Relaxed structures from a DFT study of the reaction SiMe3(NMe2) → SiMe3* + NMe2* (dissociative adsorption) on bare Cu(110)

They can include metastable forms and reference structures, such as a clean host or a free molecule. Learned potentials proposed many of the starting structures, and made any amorphous part.

A slab (C5Cu72H15NSi), relaxed in r2SCAN+rVV10 with the first 24 atoms held:
94
Lattice="10.07 0 0 0 10.6809 0 0 0 25" pbc="T T F"
Cu 1.259 1.78 6
Cu 3.776 1.78 6
Cu 6.294 1.78 6
Cu 8.811 1.78 6
Cu 1.259 5.34 6
Cu 3.776 5.34 6
Cu 6.294 5.34 6
Cu 8.811 5.34 6
Cu 1.259 8.901 6
Cu 3.776 8.901 6
Cu 6.294 8.901 6
Cu 8.811 8.901 6
Cu 0 0 7.259
Cu 2.518 0 7.259
Cu 5.035 0 7.259
Cu 7.552 0 7.259
Cu 0 3.56 7.259
Cu 2.518 3.56 7.259
Cu 5.035 3.56 7.259
Cu 7.552 3.56 7.259
Cu 0 7.121 7.259
Cu 2.518 7.121 7.259
Cu 5.035 7.121 7.259
Cu 7.552 7.121 7.259
Cu 1.263 1.77 8.521
Cu 3.772 1.772 8.521
Cu 6.294 1.781 8.519
Cu 8.811 1.781 8.517
Cu 1.26 5.341 8.518
Cu 3.775 5.34 8.519
Cu 6.292 5.34 8.519
Cu 8.812 5.34 8.52
Cu 1.262 8.911 8.522
Cu 3.772 8.911 8.519
Cu 6.294 8.901 8.519
Cu 8.812 8.899 8.518
Cu 5.034 0.002 9.759
Cu 7.554 0 9.758
Cu 10.068 0 9.767
Cu 0.003 3.557 9.757
Cu 2.517 3.554 9.759
Cu 5.033 3.557 9.759
Cu 7.552 3.565 9.759
Cu 0.003 7.123 9.757
Cu 2.518 7.127 9.756
Cu 5.034 7.122 9.757
Cu 7.552 7.117 9.759
Cu 2.518 0.001 9.851
Cu 1.263 1.773 11.093
Cu 3.77 1.775 11.09
Cu 6.297 1.797 11.075
Cu 8.808 1.793 11.07
Cu 1.255 5.343 11.063
Cu 3.783 5.339 11.066
Cu 6.296 5.341 11.075
Cu 8.808 5.345 11.074
Cu 1.264 8.904 11.088
Cu 3.773 8.904 11.078
Cu 6.296 8.882 11.074
Cu 8.808 8.885 11.074
Cu 5.069 -0.001 12.172
Cu 2.519 3.582 12.2
Cu 5.036 3.566 12.211
Cu 7.553 3.569 12.22
Cu 10.066 3.576 12.199
Cu 0 7.115 12.21
Cu 2.52 7.095 12.196
Cu 5.036 7.112 12.208
Cu 7.553 7.114 12.224
Cu 7.547 10.677 12.189
Cu 10.046 10.671 12.191
Cu 2.507 0.002 12.404
H 9.661 1.117 14.14
H 3.234 8.421 14.196
H 2.313 2.797 14.29
H 4.833 10.14 14.294
H 4.359 1.16 14.541
N 2.752 10.451 14.536
H 1.547 8.707 14.641
H 9.76 10.105 14.681
C 4.154 0.133 14.841
C 2.575 9.015 14.842
C 9.939 0.463 14.978
C 2.111 2.555 15.345
Si 1.621 0.771 15.525
H 1.297 3.208 15.669
H 9.238 0.685 15.788
H 4.388 0.012 15.909
H 3.002 2.813 15.922
H 2.827 8.794 15.887
C 1.777 0.255 17.319
H 1.359 9.945 17.501
H 2.808 0.261 17.68
H 1.216 0.963 17.935

A slab (C5Cu72H15NSi), relaxed in r2SCAN+rVV10 with the first 24 atoms held:
94
Lattice="10.07 0 0 0 10.6809 0 0 0 25" pbc="T T F"
Cu 1.259 1.78 6
Cu 3.776 1.78 6
Cu 6.294 1.78 6
Cu 8.811 1.78 6
Cu 1.259 5.34 6
Cu 3.776 5.34 6
Cu 6.294 5.34 6
Cu 8.811 5.34 6
Cu 1.259 8.901 6
Cu 3.776 8.901 6
Cu 6.294 8.901 6
Cu 8.811 8.901 6
Cu 0 0 7.259
Cu 2.518 0 7.259
Cu 5.035 0 7.259
Cu 7.552 0 7.259
Cu 0 3.56 7.259
Cu 2.518 3.56 7.259
Cu 5.035 3.56 7.259
Cu 7.552 3.56 7.259
Cu 0 7.121 7.259
Cu 2.518 7.121 7.259
Cu 5.035 7.121 7.259
Cu 7.552 7.121 7.259
Cu 1.263 1.771 8.522
Cu 3.772 1.771 8.521
Cu 6.293 1.78 8.521
Cu 8.811 1.781 8.518
Cu 1.259 5.339 8.518
Cu 3.776 5.341 8.52
Cu 6.293 5.341 8.52
Cu 8.812 5.34 8.519
Cu 1.263 8.911 8.519
Cu 3.772 8.909 8.522
Cu 6.294 8.901 8.521
Cu 8.811 8.901 8.518
Cu 7.553 0.001 9.76
Cu 10.069 0.002 9.76
Cu 0.002 3.556 9.758
Cu 2.519 3.554 9.758
Cu 5.033 3.556 9.758
Cu 7.552 3.563 9.76
Cu 0.003 7.125 9.758
Cu 2.516 7.126 9.758
Cu 5.034 7.125 9.759
Cu 7.553 7.118 9.759
Cu 5.034 10.68 9.758
Cu 2.517 0 9.852
Cu 1.265 1.777 11.09
Cu 3.771 1.772 11.085
Cu 6.297 1.794 11.078
Cu 8.807 1.796 11.073
Cu 1.258 5.341 11.063
Cu 3.783 5.34 11.067
Cu 6.295 5.341 11.073
Cu 8.808 5.338 11.072
Cu 1.264 8.906 11.082
Cu 3.771 8.908 11.088
Cu 6.297 8.885 11.075
Cu 8.808 8.89 11.073
Cu 5.07 0.002 12.174
Cu 10.045 0.004 12.179
Cu 0.003 3.572 12.209
Cu 2.516 3.584 12.198
Cu 5.036 3.568 12.206
Cu 7.553 3.57 12.222
Cu 2.527 7.104 12.198
Cu 5.034 7.113 12.213
Cu 7.551 7.112 12.218
Cu 10.069 7.102 12.2
Cu 7.552 10.68 12.203
Cu 2.498 10.667 12.41
H 0.229 8.516 14.11
H 9.824 1.056 14.218
H 3.921 1.851 14.282
H 4.804 10.354 14.31
N 2.74 0.118 14.539
H 2.2 2.168 14.517
H 3.782 8.951 14.638
C 3.033 1.539 14.838
H 1.675 7.854 14.883
C 3.934 10.001 14.889
C 0.82 8.52 15.033
C 9.997 0.786 15.27
Si 1.315 10.249 15.506
H 9.065 0.35 15.64
H 0.101 1.718 15.813
H 0.2 8.092 15.826
H 3.219 1.698 15.908
H 4.19 10.1 15.951
C 1.792 10.234 17.319
H 2.491 9.431 17.559
H 2.224 0.495 17.66
H 0.887 10.062 17.909

A slab (C5Cu72H15NSi), relaxed in r2SCAN+rVV10 with the first 24 atoms held:
94
Lattice="10.07 0 0 0 10.6809 0 0 0 25" pbc="T T F"
Cu 1.259 1.78 6
Cu 3.776 1.78 6
Cu 6.294 1.78 6
Cu 8.811 1.78 6
Cu 1.259 5.34 6
Cu 3.776 5.34 6
Cu 6.294 5.34 6
Cu 8.811 5.34 6
Cu 1.259 8.901 6
Cu 3.776 8.901 6
Cu 6.294 8.901 6
Cu 8.811 8.901 6
Cu 0 0 7.259
Cu 2.518 0 7.259
Cu 5.035 0 7.259
Cu 7.552 0 7.259
Cu 0 3.56 7.259
Cu 2.518 3.56 7.259
Cu 5.035 3.56 7.259
Cu 7.552 3.56 7.259
Cu 0 7.121 7.259
Cu 2.518 7.121 7.259
Cu 5.035 7.121 7.259
Cu 7.552 7.121 7.259
Cu 1.262 1.769 8.518
Cu 3.773 1.77 8.52
Cu 6.294 1.778 8.522
Cu 8.81 1.778 8.521
Cu 1.258 5.341 8.517
Cu 3.776 5.341 8.519
Cu 6.293 5.34 8.521
Cu 8.812 5.34 8.52
Cu 1.263 8.911 8.52
Cu 3.772 8.911 8.52
Cu 6.294 8.902 8.521
Cu 8.81 8.902 8.521
Cu 0.002 3.553 9.759
Cu 2.516 3.552 9.754
Cu 5.033 3.554 9.759
Cu 7.551 3.56 9.761
Cu 0 7.127 9.757
Cu 2.517 7.128 9.755
Cu 5.034 7.127 9.757
Cu 7.552 7.121 9.761
Cu 5.035 10.68 9.76
Cu 7.552 10.679 9.764
Cu 10.069 10.68 9.76
Cu 2.517 -0.001 9.851
Cu 1.264 1.769 11.084
Cu 3.77 1.769 11.091
Cu 6.297 1.791 11.079
Cu 8.805 1.79 11.077
Cu 1.253 5.343 11.057
Cu 3.782 5.343 11.06
Cu 6.296 5.342 11.072
Cu 8.806 5.342 11.071
Cu 1.262 8.908 11.085
Cu 3.77 8.907 11.084
Cu 6.297 8.89 11.081
Cu 8.807 8.89 11.082
Cu 5.066 0.003 12.182
Cu 7.552 0.001 12.219
Cu 10.037 0.005 12.185
Cu 2.521 3.585 12.183
Cu 5.036 3.573 12.206
Cu 7.55 3.569 12.219
Cu 10.065 3.574 12.199
Cu 0 7.108 12.205
Cu 2.516 7.096 12.195
Cu 5.033 7.109 12.206
Cu 7.551 7.113 12.223
Cu 2.513 0.008 12.416
H 1.242 2.747 14.106
H 4.403 2.093 14.23
H 1.367 8.592 14.215
H 3.746 8.627 14.231
N 2.53 10.331 14.531
H 4.646 10.107 14.573
H 0.429 10.018 14.662
C 3.746 9.542 14.833
H 0.123 1.668 14.933
C 1.362 9.481 14.855
C 1.057 2.223 15.056
C 4.127 2.044 15.29
Si 2.508 1.159 15.526
H 4.039 3.072 15.651
H 4.95 1.57 15.829
H 0.898 2.982 15.827
H 1.383 9.157 15.903
H 3.792 9.261 15.893
C 2.316 0.685 17.329
H 1.317 0.306 17.553
H 3.045 10.624 17.661
H 2.467 1.58 17.939

A slab (C5Cu72H15NSi), relaxed in r2SCAN+rVV10 with the first 24 atoms held:
94
Lattice="10.07 0 0 0 10.6809 0 0 0 25" pbc="T T F"
Cu 1.259 1.78 6
Cu 3.776 1.78 6
Cu 6.294 1.78 6
Cu 8.811 1.78 6
Cu 1.259 5.34 6
Cu 3.776 5.34 6
Cu 6.294 5.34 6
Cu 8.811 5.34 6
Cu 1.259 8.901 6
Cu 3.776 8.901 6
Cu 6.294 8.901 6
Cu 8.811 8.901 6
Cu 0 0 7.259
Cu 2.518 0 7.259
Cu 5.035 0 7.259
Cu 7.552 0 7.259
Cu 0 3.56 7.259
Cu 2.518 3.56 7.259
Cu 5.035 3.56 7.259
Cu 7.552 3.56 7.259
Cu 0 7.121 7.259
Cu 2.518 7.121 7.259
Cu 5.035 7.121 7.259
Cu 7.552 7.121 7.259
Cu 1.259 1.78 8.518
Cu 3.78 1.771 8.519
Cu 6.289 1.772 8.522
Cu 8.812 1.78 8.521
Cu 1.26 5.341 8.519
Cu 3.777 5.341 8.519
Cu 6.294 5.34 8.521
Cu 8.81 5.34 8.52
Cu 1.259 8.9 8.518
Cu 3.781 8.909 8.522
Cu 6.29 8.91 8.521
Cu 8.811 8.901 8.521
Cu 7.552 0.001 9.758
Cu 0 3.563 9.759
Cu 2.52 3.556 9.759
Cu 5.034 3.555 9.758
Cu 7.551 3.556 9.759
Cu -0.001 7.118 9.76
Cu 2.52 7.124 9.758
Cu 5.037 7.127 9.758
Cu 7.551 7.124 9.758
Cu 0 10.68 9.761
Cu 2.517 10.679 9.759
Cu 5.034 -0.001 9.852
Cu 1.255 1.791 11.073
Cu 3.782 1.774 11.082
Cu 6.289 1.773 11.087
Cu 8.815 1.796 11.075
Cu 1.256 5.343 11.073
Cu 3.776 5.34 11.065
Cu 6.301 5.341 11.068
Cu 8.813 5.34 11.074
Cu 1.254 8.885 11.073
Cu 3.783 8.904 11.09
Cu 6.289 8.909 11.085
Cu 8.815 8.887 11.079
Cu 0 0.001 12.204
Cu 2.518 3.579 12.2
Cu 5.045 3.577 12.199
Cu 7.552 3.568 12.212
Cu 10.069 3.569 12.218
Cu 0 7.111 12.222
Cu 2.52 7.109 12.209
Cu 5.034 7.097 12.199
Cu 7.554 7.113 12.207
Cu 2.492 10.676 12.177
Cu 7.588 10.679 12.175
Cu 5.016 0.012 12.411
H 2.676 2.097 14.097
H 2.332 9.511 14.224
H 7.302 0.419 14.309
H 6.496 8.888 14.287
H 4.788 8.513 14.531
N 5.256 10.582 14.54
H 6.232 1.786 14.626
C 5.599 9.173 14.845
C 6.421 0.743 14.886
H 4.078 2.813 14.903
C 3.25 2.11 15.03
C 2.473 9.808 15.272
Si 3.811 0.401 15.506
H 1.517 10.213 15.616
H 2.598 2.502 15.816
H 2.675 8.895 15.838
H 6.679 0.661 15.949
H 5.794 9.028 15.915
C 4.289 0.443 17.318
H 4.964 1.268 17.552
H 4.748 10.197 17.666
H 3.38 0.593 17.907

A slab (C5Cu72H15NSi), relaxed in r2SCAN+rVV10 with the first 24 atoms held:
94
Lattice="10.07 0 0 0 10.6809 0 0 0 25" pbc="T T F"
Cu 1.259 1.78 6
Cu 3.776 1.78 6
Cu 6.294 1.78 6
Cu 8.811 1.78 6
Cu 1.259 5.34 6
Cu 3.776 5.34 6
Cu 6.294 5.34 6
Cu 8.811 5.34 6
Cu 1.259 8.901 6
Cu 3.776 8.901 6
Cu 6.294 8.901 6
Cu 8.811 8.901 6
Cu 0 0 7.259
Cu 2.518 0 7.259
Cu 5.035 0 7.259
Cu 7.552 0 7.259
Cu 0 3.56 7.259
Cu 2.518 3.56 7.259
Cu 5.035 3.56 7.259
Cu 7.552 3.56 7.259
Cu 0 7.121 7.259
Cu 2.518 7.121 7.259
Cu 5.035 7.121 7.259
Cu 7.552 7.121 7.259
Cu 1.259 1.775 8.526
Cu 3.776 1.772 8.513
Cu 6.294 1.77 8.512
Cu 8.811 1.776 8.508
Cu 1.26 5.34 8.522
Cu 3.774 5.34 8.524
Cu 6.292 5.341 8.515
Cu 8.815 5.34 8.52
Cu 1.26 8.904 8.524
Cu 3.776 8.909 8.515
Cu 6.294 8.913 8.51
Cu 8.811 8.904 8.508
Cu 7.554 7.12 9.75
Cu 2.518 0 9.786
Cu 5.029 0.001 9.81
Cu 7.561 0 9.807
Cu 0 3.555 9.765
Cu 2.52 3.554 9.762
Cu 5.031 3.556 9.754
Cu 7.554 3.561 9.751
Cu 0.001 7.125 9.762
Cu 2.522 7.125 9.762
Cu 5.031 7.127 9.753
Cu 10.066 10.679 9.759
Cu 6.296 1.787 11.031
Cu 6.294 8.891 11.024
Cu 1.261 1.796 11.069
Cu 3.778 1.754 11.085
Cu 8.806 1.766 11.067
Cu 1.262 5.343 11.076
Cu 3.776 5.342 11.071
Cu 6.292 5.343 11.065
Cu 8.815 5.343 11.068
Cu 1.264 8.885 11.065
Cu 3.776 8.932 11.092
Cu 8.811 8.914 11.066
Cu 2.528 3.568 12.204
Cu 5.034 3.564 12.192
Cu 7.553 3.571 12.187
Cu 10.067 3.574 12.21
Cu 2.526 7.118 12.209
Cu 5.033 7.118 12.191
Cu 7.556 7.115 12.188
Cu 10.069 7.117 12.209
Cu 0.036 10.678 12.225
Cu 2.457 0.006 12.287
Cu 5.044 0.005 12.334
Cu 7.574 10.67 12.331
N 6.316 10.642 13.846
H 6.379 2.052 14.137
H 6.303 8.54 14.052
Si 1.026 0.214 14.368
H 9.223 1.873 14.628
H 0.732 2.663 14.607
C 6.352 1.128 14.725
H 3.287 1.258 14.741
C 6.301 9.44 14.677
H 9.319 9.188 14.841
H 3.429 10.174 14.777
H 0.862 8.488 14.935
C 0.183 1.789 14.978
C 2.79 0.336 15.05
C 0.269 9.373 15.183
H 5.41 9.409 15.318
H 7.179 9.402 15.336
H 7.239 1.104 15.373
H 5.47 1.161 15.377
H 2.704 0.347 16.145
H 0.186 1.829 16.074
H 0.258 9.487 16.273

A slab (C5Cu72H15NSi), relaxed in r2SCAN+rVV10 with the first 24 atoms held:
94
Lattice="10.07 0 0 0 10.6809 0 0 0 25" pbc="T T F"
Cu 1.259 1.78 6
Cu 3.776 1.78 6
Cu 6.294 1.78 6
Cu 8.811 1.78 6
Cu 1.259 5.34 6
Cu 3.776 5.34 6
Cu 6.294 5.34 6
Cu 8.811 5.34 6
Cu 1.259 8.901 6
Cu 3.776 8.901 6
Cu 6.294 8.901 6
Cu 8.811 8.901 6
Cu 0 0 7.259
Cu 2.518 0 7.259
Cu 5.035 0 7.259
Cu 7.552 0 7.259
Cu 0 3.56 7.259
Cu 2.518 3.56 7.259
Cu 5.035 3.56 7.259
Cu 7.552 3.56 7.259
Cu 0 7.121 7.259
Cu 2.518 7.121 7.259
Cu 5.035 7.121 7.259
Cu 7.552 7.121 7.259
Cu 1.261 1.787 8.516
Cu 3.776 1.782 8.522
Cu 6.292 1.788 8.519
Cu 8.81 1.791 8.506
Cu 1.258 5.334 8.511
Cu 3.776 5.343 8.525
Cu 6.293 5.336 8.51
Cu 8.812 5.33 8.512
Cu 1.259 8.9 8.514
Cu 3.777 8.897 8.522
Cu 6.293 8.899 8.515
Cu 8.812 8.899 8.518
Cu 0.002 0.002 9.75
Cu 2.517 0.004 9.761
Cu 5.039 0.005 9.759
Cu 7.549 -0.001 9.751
Cu 0.001 3.561 9.805
Cu 2.516 3.563 9.769
Cu 5.037 3.562 9.765
Cu 7.549 3.565 9.807
Cu 0.009 7.117 9.756
Cu 2.515 7.115 9.765
Cu 5.035 7.115 9.778
Cu 7.546 7.117 9.755
Cu 8.808 1.77 11.024
Cu 8.814 5.347 11.034
Cu 1.247 1.79 11.073
Cu 3.779 1.781 11.071
Cu 6.307 1.792 11.078
Cu 1.257 5.33 11.078
Cu 3.776 5.322 11.072
Cu 6.294 5.337 11.08
Cu 1.272 8.897 11.063
Cu 3.779 8.922 11.065
Cu 6.28 8.892 11.069
Cu 8.813 8.9 11.06
Cu 2.514 0.019 12.208
Cu 5.042 0.016 12.206
Cu 2.514 3.541 12.214
Cu 5.041 3.548 12.208
Cu 0.015 7.132 12.186
Cu 2.559 7.123 12.243
Cu 7.552 7.13 12.182
Cu 0.002 10.668 12.187
Cu 7.551 10.664 12.189
Cu 0.001 3.55 12.332
Cu 7.547 3.571 12.338
Cu 4.979 7.12 12.263
N 8.816 3.535 13.844
H 8.772 1.435 14.047
H 8.888 5.625 14.13
Si 3.663 7.07 14.378
C 8.794 2.332 14.675
H 3.442 4.618 14.707
C 8.832 4.704 14.721
H 6.043 6.234 14.681
H 1.853 5.383 14.78
H 5.991 8.005 14.772
H 3.322 9.494 14.801
H 1.778 8.646 14.91
C 5.453 7.088 15.023
C 2.898 5.494 15.078
C 2.84 8.578 15.158
H 7.908 2.315 15.324
H 9.686 2.276 15.315
H 7.928 4.747 15.343
H 9.698 4.676 15.396
H 5.388 7.028 16.118
H 2.95 5.493 16.173
H 2.94 8.538 16.249

A slab (C5Cu72H15NSi), relaxed in r2SCAN+rVV10 with the first 24 atoms held:
94
Lattice="10.07 0 0 0 10.6809 0 0 0 25" pbc="T T F"
Cu 1.259 1.78 6
Cu 3.776 1.78 6
Cu 6.294 1.78 6
Cu 8.811 1.78 6
Cu 1.259 5.34 6
Cu 3.776 5.34 6
Cu 6.294 5.34 6
Cu 8.811 5.34 6
Cu 1.259 8.901 6
Cu 3.776 8.901 6
Cu 6.294 8.901 6
Cu 8.811 8.901 6
Cu 0 0 7.259
Cu 2.518 0 7.259
Cu 5.035 0 7.259
Cu 7.552 0 7.259
Cu 0 3.56 7.259
Cu 2.518 3.56 7.259
Cu 5.035 3.56 7.259
Cu 7.552 3.56 7.259
Cu 0 7.121 7.259
Cu 2.518 7.121 7.259
Cu 5.035 7.121 7.259
Cu 7.552 7.121 7.259
Cu 1.261 1.787 8.517
Cu 3.776 1.782 8.522
Cu 6.293 1.787 8.518
Cu 8.81 1.791 8.506
Cu 1.258 5.334 8.509
Cu 3.776 5.343 8.525
Cu 6.293 5.336 8.51
Cu 8.811 5.33 8.511
Cu 1.259 8.901 8.513
Cu 3.776 8.898 8.522
Cu 6.293 8.899 8.515
Cu 8.812 8.9 8.518
Cu 0.002 0.003 9.751
Cu 2.516 0.004 9.762
Cu 5.038 0.005 9.759
Cu 7.549 -0.001 9.751
Cu 0.002 3.561 9.805
Cu 2.516 3.562 9.769
Cu 5.038 3.56 9.765
Cu 7.549 3.563 9.805
Cu 0.009 7.118 9.755
Cu 2.516 7.116 9.763
Cu 5.035 7.116 9.779
Cu 7.545 7.117 9.755
Cu 8.811 1.771 11.027
Cu 8.811 5.349 11.031
Cu 1.246 1.792 11.078
Cu 3.777 1.78 11.072
Cu 6.307 1.79 11.077
Cu 1.257 5.333 11.072
Cu 3.779 5.322 11.07
Cu 6.296 5.335 11.08
Cu 1.272 8.896 11.063
Cu 3.778 8.92 11.066
Cu 6.279 8.892 11.071
Cu 8.812 8.9 11.06
Cu 2.513 0.015 12.209
Cu 5.041 0.014 12.206
Cu 2.515 3.545 12.214
Cu 5.044 3.545 12.206
Cu 0.014 7.13 12.186
Cu 2.558 7.117 12.24
Cu 7.55 7.131 12.181
Cu 0.001 10.667 12.188
Cu 7.55 10.665 12.189
Cu 0.004 3.569 12.334
Cu 7.55 3.56 12.335
Cu 4.979 7.117 12.268
N 8.816 3.552 13.844
H 8.843 1.453 14.064
H 8.792 5.646 14.113
Si 3.64 7.012 14.375
C 8.825 2.355 14.685
H 3.45 4.552 14.69
C 8.796 4.728 14.711
H 6.019 6.18 14.675
H 1.852 5.298 14.762
H 5.973 7.952 14.758
H 3.27 9.426 14.833
H 1.739 8.556 14.934
C 5.433 7.038 15.014
C 2.895 5.42 15.062
C 2.802 8.499 15.179
H 7.931 2.312 15.322
H 9.709 2.338 15.336
H 7.904 4.733 15.353
H 9.676 4.75 15.369
H 5.37 6.985 16.109
H 2.946 5.415 16.157
H 2.906 8.445 16.268

A slab (C5Cu72H15NSi), relaxed in r2SCAN+rVV10 with the first 24 atoms held:
94
Lattice="10.07 0 0 0 10.6809 0 0 0 25" pbc="T T F"
Cu 1.259 1.78 6
Cu 3.776 1.78 6
Cu 6.294 1.78 6
Cu 8.811 1.78 6
Cu 1.259 5.34 6
Cu 3.776 5.34 6
Cu 6.294 5.34 6
Cu 8.811 5.34 6
Cu 1.259 8.901 6
Cu 3.776 8.901 6
Cu 6.294 8.901 6
Cu 8.811 8.901 6
Cu 0 0 7.259
Cu 2.518 0 7.259
Cu 5.035 0 7.259
Cu 7.552 0 7.259
Cu 0 3.56 7.259
Cu 2.518 3.56 7.259
Cu 5.035 3.56 7.259
Cu 7.552 3.56 7.259
Cu 0 7.121 7.259
Cu 2.518 7.121 7.259
Cu 5.035 7.121 7.259
Cu 7.552 7.121 7.259
Cu 1.258 1.783 8.522
Cu 3.777 1.78 8.514
Cu 6.293 1.781 8.519
Cu 8.812 1.782 8.515
Cu 1.259 5.338 8.525
Cu 3.777 5.347 8.509
Cu 8.812 5.345 8.51
Cu 6.293 5.351 8.511
Cu 1.259 8.899 8.522
Cu 3.774 8.894 8.518
Cu 6.295 8.89 8.507
Cu 8.812 8.894 8.518
Cu 7.556 0 9.752
Cu 0 3.566 9.779
Cu 2.52 3.565 9.763
Cu 5.026 3.563 9.756
Cu 7.56 3.564 9.755
Cu 2.519 7.119 9.769
Cu 5.033 7.12 9.805
Cu 7.556 7.118 9.806
Cu 10.067 7.12 9.765
Cu 2.519 10.677 9.763
Cu 5.033 10.678 9.751
Cu 10.067 10.676 9.76
Cu 6.293 5.333 11.032
Cu 6.294 8.909 11.028
Cu 1.257 1.76 11.065
Cu 3.763 1.785 11.063
Cu 6.293 1.781 11.061
Cu 8.826 1.789 11.071
Cu 3.777 5.348 11.073
Cu 8.81 5.345 11.081
Cu 1.256 5.359 11.071
Cu 1.257 8.901 11.072
Cu 3.788 8.889 11.078
Cu 8.798 8.891 11.078
Cu 5.034 0.014 12.189
Cu 7.554 0.016 12.19
Cu 2.477 3.563 12.239
Cu 5.021 3.551 12.186
Cu 7.554 3.55 12.181
Cu 2.52 7.136 12.214
Cu 10.062 7.135 12.207
Cu 2.522 10.664 12.21
Cu 10.063 10.667 12.207
Cu 0.057 3.563 12.267
Cu 5.031 7.114 12.334
Cu 7.555 7.119 12.337
N 6.289 7.128 13.845
H 6.305 5.034 14.113
H 6.27 9.228 14.064
Si 1.387 3.637 14.377
H 9.093 4.501 14.698
C 6.303 5.952 14.712
H 1.609 6.091 14.707
C 6.281 8.326 14.685
H 1.724 1.214 14.813
H 9.111 2.728 14.761
H 3.198 5.326 14.768
H 3.268 2.06 14.904
C 9.668 3.631 15.025
C 2.155 5.214 15.072
C 2.209 2.131 15.161
H 5.393 8.347 15.333
H 7.172 8.365 15.327
H 5.422 5.933 15.368
H 7.195 5.945 15.355
H 9.737 3.671 16.12
H 2.109 5.212 16.167
H 2.117 2.177 16.252
